Relaxed structures from a DFT study of interstitial H in amorphous In-Ga-Zn oxide (In:Ga:Zn = 1:1:4)

They can include metastable forms and reference structures, such as a clean host or a free molecule. Learned potentials proposed many of the starting structures, and made any amorphous part.

A periodic cell (Ga12HIn12O84Zn48, charge -1), relaxed in r2SCAN:
157
Lattice="12.4251 0 0 0 12.4251 0 0 0 12.4251" pbc="T T T"
Zn 3.997 4.338 0.297
Zn 5.931 9.365 0.295
O 4.101 0.556 0.361
Zn 5.833 1.491 0.376
O 9.617 10.236 0.389
Zn 10.76 3.411 0.507
O 2.266 10.769 0.586
O 2.087 3.572 0.674
H 1.496 7.54 0.714
O 5.633 3.449 0.834
Zn 7.555 3.968 0.853
Ga 10.445 8.651 0.88
Ga 1.145 12.293 0.873
O 11.263 5.265 0.977
In 1.019 5.693 1.059
O 4.311 8.485 1.055
O 3.233 5.878 1.219
Zn 7.592 6.953 1.247
O 11.729 12.134 1.173
O 12.133 9.065 1.341
O 8.991 0.428 1.518
O 9.464 7.374 1.735
Zn 8.393 10.932 1.701
O 6.794 9.968 1.885
Zn 3.362 9.959 2.11
O 1.656 0.902 2.243
O 10.771 2.558 2.161
Ga 10.666 0.765 2.294
Ga 2.034 2.718 2.313
Zn 4.236 0.624 2.366
O 6.133 1.231 2.38
O 8.116 4.492 2.623
Zn 10.79 6.127 2.691
In 4.149 7.053 2.653
Zn 5.557 3.121 2.835
O 6.333 6.87 2.759
O 0.355 6.524 3.006
O 3.7 2.454 3.063
Zn 7.734 0.593 3.185
In 0.533 8.641 3.316
O 2.678 8.595 3.289
Zn 6.655 8.753 3.31
O 3.749 11.466 3.302
Zn 9.445 3.396 3.374
O 1.036 3.766 3.403
O 8.875 11.339 3.568
O 0.648 10.711 3.66
Zn 7.23 5.479 4.034
Zn 1.889 12.098 3.956
O 11.106 0.57 4.063
O 10.98 8.958 4.114
O 8.22 1.981 4.429
Zn 1.52 5.43 4.354
O 9.819 6.167 4.359
O 3.367 6.261 4.415
O 5.81 4.104 4.484
Zn 0.107 2.599 4.679
O 5.281 8.974 4.713
In 11.242 10.996 4.651
O 8.053 8.683 4.839
Zn 4.846 10.996 4.847
O 10.726 3.353 4.855
Zn 3.255 2.322 4.998
Ga 9.783 7.888 4.978
O 1.611 1.234 5.069
Ga 8.204 10.574 5.056
Zn 9.899 1.563 5.283
Zn 6.61 2.447 5.438
In 3.265 8.393 5.367
O 6.654 11.507 5.426
Zn 10.859 5.109 5.633
O 4.903 1.602 5.755
O 2.726 4.047 5.866
In 4.559 5.132 5.905
O 1.224 8.573 5.865
O 0.276 5.768 5.98
O 7.006 6.025 5.982
O 3.216 10.592 6.005
O 9.634 10.693 6.21
In 6.42 8.009 6.315
O 12.372 11.579 6.439
O 4.497 7.158 6.649
O 0.233 2.852 6.848
Zn 12.362 7.544 6.789
O 10.342 7.811 6.767
Zn 1.343 10.281 6.766
In 0.95 0.928 7.099
O 10.265 1.224 7.085
O 7.338 2.97 7.23
Zn 7.911 4.876 7.257
O 9.836 4.908 7.337
Zn 6.899 11.515 7.311
In 1.384 4.589 7.381
Zn 4.358 2.117 7.478
Zn 10.755 11.844 7.536
O 7.188 9.488 7.556
Zn 9.176 9.158 7.742
Zn 3.794 11.346 7.705
O 2.898 0.727 7.848
Zn 10.978 3.256 7.792
O 4.587 4.162 7.886
Zn 8.642 1.793 7.994
O 3.962 9.331 8.418
Zn 3.98 7.31 8.513
O 5.484 11.562 8.623
O 8.005 0.068 8.665
O 12.199 4.737 8.735
O 2.491 6.028 8.665
In 10.395 6.427 8.691
Zn 6.162 3.458 8.825
O 12.167 7.654 8.845
O 1.084 10.377 8.782
O 10.263 10.484 8.895
O 12.378 0.543 9.026
O 8.842 7.732 9.182
O 5.145 1.902 9.339
O 9.823 2.641 9.315
O 7.396 4.777 9.434
O 5.698 7.523 9.395
In 5.881 9.609 9.446
Zn 11.858 9.459 9.458
Zn 3.547 4.592 9.619
Zn 3.278 1.298 9.74
Zn 2.669 9.677 9.717
Zn 6.274 0.431 9.837
Ga 8.968 11.455 9.839
Zn 1.236 6.905 9.915
O 2.5 3.016 10.048
Ga 0.934 11.848 10.125
Zn 11.175 1.554 10.162
O 2.862 11.774 10.252
Zn 8.865 3.926 10.42
O 7.83 10.152 10.4
Ga 12.037 4.601 10.544
O 10.307 5.311 10.524
In 6.475 6.198 10.746
Ga 8.622 8.524 10.844
O 10.012 0.055 11.032
O 2.226 8.302 10.956
O 4.44 5.563 11.158
O 12.316 10.515 11.165
O 0.885 5.621 11.333
O 4.967 10.264 11.322
O 11.907 2.954 11.366
O 6.975 0.678 11.542
O 1.005 0.634 11.633
Zn 1.441 2.551 11.58
O 10.248 7.991 11.557
O 7.151 8.008 11.922
Ga 3.719 11.463 11.884
Zn 3.44 7.238 12.128
Zn 8.678 1.164 12.187
O 8.938 3.061 12.183
O 7.883 5.589 12.243
Ga 10.953 11.303 12.17
Zn 9.872 6.13 12.25
Zn 1.088 9.115 12.408

A periodic cell (Ga12HIn12O84Zn48, charge -1), relaxed in HSE06:
157
Lattice="12.4251 0 0 0 12.4251 0 0 0 12.4251" pbc="T T T"
Zn 3.995 4.348 0.301
Zn 5.914 9.34 0.285
O 4.101 0.543 0.364
Zn 5.821 1.498 0.378
O 9.631 10.244 0.385
Zn 10.762 3.408 0.521
O 2.263 10.776 0.591
O 2.069 3.585 0.692
H 1.512 7.539 0.724
O 5.631 3.457 0.84
Zn 7.558 3.978 0.86
Ga 10.439 8.656 0.858
Ga 1.144 12.301 0.868
O 11.272 5.266 0.967
In 1.018 5.704 1.043
O 4.294 8.484 1.069
O 3.228 5.877 1.234
Zn 7.592 6.962 1.239
O 11.731 12.14 1.163
O 12.129 9.05 1.323
O 8.987 0.423 1.503
O 9.468 7.381 1.717
Zn 8.38 10.928 1.679
O 6.798 9.935 1.858
Zn 3.35 9.96 2.127
O 1.644 0.91 2.238
O 10.76 2.539 2.167
Ga 10.653 0.748 2.289
Ga 2.025 2.724 2.321
Zn 4.239 0.622 2.367
O 6.125 1.24 2.379
O 8.11 4.484 2.638
Zn 10.802 6.15 2.674
O 6.315 6.873 2.744
In 4.137 7.055 2.656
Zn 5.539 3.122 2.838
O 0.366 6.535 2.984
O 3.687 2.448 3.061
Zn 7.727 0.604 3.18
In 0.533 8.645 3.278
O 2.67 8.588 3.301
Zn 6.653 8.751 3.305
O 3.747 11.47 3.31
Zn 9.437 3.375 3.384
O 1.053 3.771 3.427
O 8.799 11.347 3.543
O 0.664 10.698 3.669
Zn 1.88 12.116 3.943
Zn 7.198 5.483 4.023
O 11.064 0.513 4.051
O 11 8.963 4.112
Zn 1.516 5.456 4.343
O 9.851 6.188 4.348
O 8.216 1.979 4.437
O 3.368 6.265 4.416
O 5.787 4.116 4.493
Zn 0.13 2.644 4.726
O 5.277 8.96 4.706
In 11.278 10.979 4.668
O 8.062 8.689 4.827
O 10.729 3.347 4.868
Zn 4.843 10.984 4.855
Zn 3.25 2.327 4.996
Ga 9.791 7.9 4.969
Ga 8.202 10.579 5.045
O 1.604 1.235 5.082
Zn 9.909 1.549 5.27
In 3.267 8.389 5.368
Zn 6.612 2.468 5.452
O 6.648 11.479 5.455
Zn 10.847 5.116 5.627
O 4.901 1.626 5.76
O 2.73 4.045 5.897
In 4.541 5.132 5.909
O 1.253 8.563 5.905
O 0.277 5.764 5.977
O 7.031 6.041 5.975
O 3.238 10.576 6.029
O 9.645 10.696 6.176
In 6.424 8.006 6.29
O 12.39 11.58 6.447
O 4.509 7.154 6.636
Zn 12.361 7.541 6.782
O 10.348 7.818 6.754
Zn 1.362 10.278 6.777
O 0.248 2.851 6.869
In 0.955 0.928 7.108
O 10.265 1.224 7.079
O 7.358 2.983 7.235
Zn 7.922 4.89 7.262
O 9.849 4.927 7.346
Zn 6.908 11.476 7.333
In 1.377 4.604 7.377
Zn 4.35 2.129 7.48
Zn 10.747 11.84 7.511
O 7.187 9.453 7.553
Zn 9.174 9.141 7.737
Zn 3.802 11.346 7.726
Zn 10.983 3.265 7.793
O 2.894 0.728 7.854
O 4.597 4.176 7.888
Zn 8.653 1.788 7.998
O 3.96 9.32 8.44
Zn 3.994 7.305 8.5
O 5.494 11.535 8.641
O 8.013 0.061 8.666
O 12.213 4.739 8.743
O 2.493 6.022 8.657
In 10.406 6.429 8.699
Zn 6.168 3.46 8.808
O 12.16 7.655 8.845
O 1.09 10.385 8.791
O 10.257 10.484 8.877
O 12.396 0.555 9.03
O 8.854 7.718 9.174
O 5.154 1.897 9.323
O 9.832 2.645 9.313
O 5.697 7.517 9.415
Zn 11.862 9.472 9.445
O 7.39 4.773 9.454
In 5.87 9.59 9.453
Zn 3.545 4.593 9.621
Zn 3.29 1.3 9.741
Zn 2.668 9.679 9.73
Zn 6.283 0.432 9.829
Ga 8.97 11.444 9.834
Zn 1.235 6.896 9.906
O 2.527 3.012 10.082
Ga 0.938 11.854 10.126
Zn 11.179 1.554 10.162
O 2.86 11.774 10.261
Zn 8.875 3.93 10.424
O 7.832 10.139 10.383
Ga 12.034 4.6 10.547
O 10.314 5.316 10.52
In 6.466 6.184 10.75
Ga 8.608 8.508 10.826
O 10.008 0.049 11.021
O 2.212 8.296 10.954
O 4.442 5.564 11.164
O 12.31 10.529 11.158
O 0.881 5.62 11.331
O 4.951 10.253 11.321
O 11.907 2.959 11.368
O 6.967 0.7 11.538
O 10.229 7.992 11.549
O 1.013 0.638 11.634
Zn 1.438 2.562 11.591
O 7.143 7.995 11.901
Ga 3.716 11.458 11.888
Zn 3.422 7.243 12.143
Zn 8.673 1.169 12.178
O 8.941 3.066 12.188
O 7.877 5.594 12.244
Zn 9.87 6.131 12.246
Ga 10.953 11.314 12.165
Zn 1.085 9.134 12.394

A periodic cell (Ga12HIn12O84Zn48, charge -1), relaxed in r2SCAN:
157
Lattice="12.4251 0 0 0 12.4251 0 0 0 12.4251" pbc="T T T"
Zn 4.283 4.231 0.057
O 4.112 0.56 0.413
Zn 6.039 9.547 0.394
Zn 5.89 1.421 0.452
Zn 10.772 3.518 0.539
O 9.741 10.196 0.51
O 2.395 3.51 0.57
O 3.798 6.087 0.554
O 2.233 10.815 0.628
In 1.512 5.651 0.84
O 5.788 3.377 0.941
Zn 7.633 3.997 0.892
Ga 1.15 12.364 0.868
Ga 10.492 8.554 0.975
O 10.952 5.373 1.078
Zn 7.503 7.068 1.211
O 4.376 8.687 1.152
O 11.758 12.114 1.202
O 12.269 8.699 1.359
O 9.03 0.401 1.562
Zn 8.537 10.873 1.824
O 9.237 7.646 1.933
O 6.852 10.074 2.008
O 10.775 2.561 2.14
O 1.64 0.968 2.239
Zn 3.328 10.003 2.193
Ga 10.716 0.778 2.305
Ga 2.114 2.767 2.265
Zn 4.234 0.612 2.425
O 6.139 1.144 2.446
In 4.104 6.995 2.455
O 8.297 4.622 2.63
Zn 9.957 5.918 2.615
H 0.093 6.269 2.647
O 6.302 6.87 2.76
Zn 5.577 3.062 2.881
O 3.724 2.449 3.097
Zn 7.764 0.568 3.207
O 2.614 8.54 3.234
Zn 6.612 8.74 3.319
Zn 9.459 3.31 3.394
O 1.073 3.738 3.382
O 3.686 11.491 3.382
In 0.491 8.667 3.474
O 0.163 6.573 3.567
O 0.577 10.745 3.675
O 8.945 11.374 3.693
Zn 1.818 12.138 3.938
O 11.148 0.625 4.083
Zn 7.246 5.517 4.063
O 10.901 9.031 4.16
O 3.469 6.242 4.31
O 8.237 1.991 4.425
Zn 1.584 5.348 4.422
O 5.895 4.079 4.472
O 9.597 6.18 4.486
Zn 0.113 2.578 4.64
O 5.244 8.991 4.723
In 11.168 11.048 4.696
O 10.745 3.367 4.863
O 8 8.703 4.905
Zn 4.803 11.015 4.912
Zn 3.235 2.342 5.025
Ga 9.746 7.917 5.014
O 1.611 1.232 5.089
Ga 8.169 10.58 5.119
Zn 9.915 1.586 5.313
In 3.253 8.328 5.295
Zn 6.626 2.436 5.472
O 6.615 11.463 5.534
Zn 10.869 5.148 5.589
O 4.904 1.556 5.683
O 2.688 4.119 5.808
O 1.192 8.554 5.822
In 4.605 5.121 5.88
O 6.888 6.002 6.031
O 0.261 5.738 6.087
O 3.204 10.497 6.054
In 6.365 8.013 6.284
O 9.54 10.67 6.342
O 12.327 11.558 6.466
O 4.442 7.15 6.706
Zn 1.322 10.267 6.737
O 0.213 2.804 6.841
Zn 12.367 7.518 6.819
O 10.324 7.823 6.809
In 0.948 0.901 7.107
O 10.213 1.2 7.104
O 7.259 2.925 7.293
Zn 7.861 4.816 7.264
O 9.796 4.883 7.291
Zn 4.506 2.012 7.448
In 1.361 4.516 7.411
Zn 6.878 11.419 7.417
Zn 10.734 11.84 7.609
O 7.057 9.354 7.724
Zn 3.79 11.275 7.738
O 2.907 0.641 7.806
Zn 10.939 3.241 7.755
O 4.594 4.068 7.766
Zn 9.122 9.153 7.802
Zn 8.592 1.777 8.018
Zn 3.878 7.312 8.54
O 3.929 9.3 8.517
In 10.347 6.405 8.639
O 7.973 0.047 8.712
O 12.142 4.697 8.707
O 2.465 5.981 8.71
O 5.451 11.513 8.713
O 1.038 10.369 8.78
O 12.148 7.644 8.872
O 12.325 0.519 9.03
Zn 6.038 3.559 9.046
O 10.222 10.475 8.973
O 8.798 7.719 9.241
O 5.106 1.851 9.328
O 9.821 2.607 9.319
O 7.476 4.856 9.35
Zn 3.487 4.438 9.464
Zn 11.82 9.449 9.459
In 5.808 9.574 9.583
Zn 3.234 1.268 9.661
Zn 2.573 9.674 9.749
O 2.305 2.942 9.833
Zn 6.256 0.432 9.883
Zn 1.229 6.929 9.933
Ga 8.934 11.471 9.906
O 5.076 7.54 10.148
Ga 0.902 11.855 10.129
Zn 11.185 1.576 10.204
O 2.822 11.747 10.284
Zn 8.86 3.898 10.38
Ga 12.013 4.583 10.505
O 10.289 5.298 10.469
O 7.804 10.16 10.479
O 4.984 4.593 10.697
In 6.48 6.108 10.755
Ga 8.614 8.535 10.9
O 10.001 0.069 11.079
O 2.142 8.354 11.095
O 12.295 10.524 11.186
O 0.887 5.594 11.258
O 11.921 2.982 11.417
O 4.936 10.275 11.418
Zn 1.477 2.581 11.533
O 7.005 0.627 11.58
O 0.98 0.666 11.619
O 10.213 7.972 11.634
Zn 3.906 7.752 11.857
O 7.105 8.067 11.933
Ga 3.683 11.494 11.926
Zn 9.817 6.11 12.148
Zn 8.685 1.189 12.248
O 8.949 3.08 12.169
Ga 10.944 11.328 12.194
O 7.851 5.636 12.281
Zn 1.024 9.26 12.412

A periodic cell (Ga12HIn12O84Zn48, charge -1), relaxed in HSE06:
157
Lattice="12.4251 0 0 0 12.4251 0 0 0 12.4251" pbc="T T T"
Zn 4.292 4.229 0.065
O 4.118 0.536 0.414
Zn 6.029 9.53 0.387
Zn 5.885 1.412 0.458
Zn 10.767 3.512 0.548
O 9.756 10.202 0.512
O 2.402 3.509 0.576
O 3.859 6.094 0.553
O 2.225 10.82 0.629
In 1.529 5.678 0.841
O 5.797 3.371 0.945
Zn 7.638 4.004 0.894
Ga 1.149 12.371 0.858
Ga 10.489 8.557 0.966
O 10.928 5.365 1.071
Zn 7.499 7.075 1.2
O 4.362 8.694 1.16
O 11.76 12.128 1.191
O 12.26 8.709 1.359
O 9.026 0.396 1.558
Zn 8.537 10.865 1.82
O 9.234 7.651 1.915
O 6.86 10.048 1.989
O 10.761 2.547 2.145
O 1.636 0.973 2.227
Zn 3.315 10.005 2.205
Ga 10.706 0.768 2.303
Ga 2.112 2.771 2.262
Zn 4.232 0.607 2.424
In 4.095 7.001 2.446
O 6.134 1.139 2.45
O 8.296 4.62 2.642
Zn 9.94 5.927 2.605
H 0.118 6.298 2.651
O 6.29 6.879 2.748
Zn 5.564 3.051 2.883
O 3.715 2.441 3.093
Zn 7.764 0.575 3.209
O 2.608 8.542 3.244
Zn 6.61 8.74 3.322
Zn 9.456 3.3 3.404
O 1.091 3.738 3.392
O 3.68 11.494 3.39
In 0.49 8.677 3.464
O 0.175 6.598 3.569
O 0.581 10.74 3.694
O 8.908 11.372 3.687
Zn 1.807 12.157 3.926
Zn 7.212 5.522 4.046
O 11.118 0.589 4.076
O 10.907 9.042 4.165
O 3.481 6.252 4.3
O 8.233 1.992 4.432
Zn 1.594 5.365 4.406
O 5.875 4.087 4.472
O 9.619 6.198 4.48
Zn 0.131 2.613 4.668
O 5.243 8.981 4.725
In 11.179 11.04 4.707
O 10.749 3.363 4.874
O 8.003 8.705 4.911
Zn 4.798 11.001 4.917
Zn 3.228 2.353 5.018
Ga 9.75 7.927 5.014
O 1.604 1.238 5.099
Ga 8.167 10.58 5.117
Zn 9.922 1.579 5.306
In 3.254 8.327 5.29
Zn 6.626 2.459 5.486
Zn 10.857 5.153 5.589
O 6.611 11.438 5.557
O 4.9 1.583 5.687
O 2.689 4.136 5.819
O 1.21 8.55 5.833
In 4.597 5.126 5.878
O 6.888 6.01 6.028
O 0.257 5.737 6.083
O 3.22 10.483 6.074
In 6.361 8.01 6.274
O 9.545 10.672 6.327
O 12.337 11.565 6.468
O 4.443 7.151 6.693
Zn 1.331 10.266 6.733
Zn 12.369 7.517 6.809
O 10.331 7.827 6.802
O 0.229 2.806 6.859
In 0.95 0.904 7.112
O 10.209 1.203 7.101
O 7.273 2.937 7.303
Zn 7.865 4.831 7.277
O 9.803 4.902 7.303
In 1.352 4.533 7.401
Zn 6.884 11.386 7.436
Zn 4.498 2.021 7.451
Zn 10.732 11.843 7.595
O 7.049 9.322 7.728
O 2.9 0.637 7.807
Zn 10.945 3.251 7.759
O 4.596 4.079 7.759
Zn 9.126 9.145 7.798
Zn 3.791 11.271 7.756
Zn 8.598 1.773 8.026
Zn 3.886 7.304 8.53
O 3.926 9.288 8.536
In 10.362 6.412 8.643
O 7.978 0.04 8.715
O 12.156 4.699 8.713
O 2.466 5.974 8.702
O 5.457 11.491 8.726
O 1.043 10.373 8.783
O 12.147 7.644 8.87
O 12.336 0.523 9.03
Zn 6.034 3.563 9.035
O 10.22 10.479 8.965
O 8.821 7.715 9.234
O 5.112 1.845 9.32
O 9.83 2.611 9.318
O 7.47 4.858 9.364
Zn 11.824 9.458 9.449
Zn 3.485 4.43 9.461
In 5.797 9.559 9.585
Zn 3.24 1.265 9.658
O 2.316 2.933 9.843
Zn 2.57 9.674 9.76
Zn 6.263 0.429 9.876
Zn 1.226 6.912 9.932
Ga 8.934 11.46 9.906
O 5.088 7.527 10.14
Ga 0.903 11.857 10.128
Zn 11.189 1.574 10.204
O 2.818 11.743 10.291
Zn 8.874 3.906 10.38
Ga 12.014 4.582 10.508
O 10.299 5.306 10.463
O 7.804 10.148 10.464
O 4.981 4.586 10.695
In 6.463 6.09 10.763
Ga 8.603 8.523 10.885
O 10 0.058 11.074
O 2.136 8.346 11.095
O 12.296 10.532 11.184
O 0.886 5.584 11.262
O 11.92 2.986 11.416
O 4.919 10.255 11.413
Zn 1.476 2.593 11.537
O 7.001 0.633 11.578
O 0.988 0.669 11.614
O 10.195 7.975 11.635
Zn 3.904 7.753 11.857
O 7.098 8.057 11.913
Ga 3.677 11.481 11.926
Zn 9.81 6.112 12.141
Zn 8.683 1.183 12.242
O 8.945 3.076 12.167
Ga 10.948 11.332 12.193
O 7.838 5.638 12.275
Zn 1.021 9.264 12.411
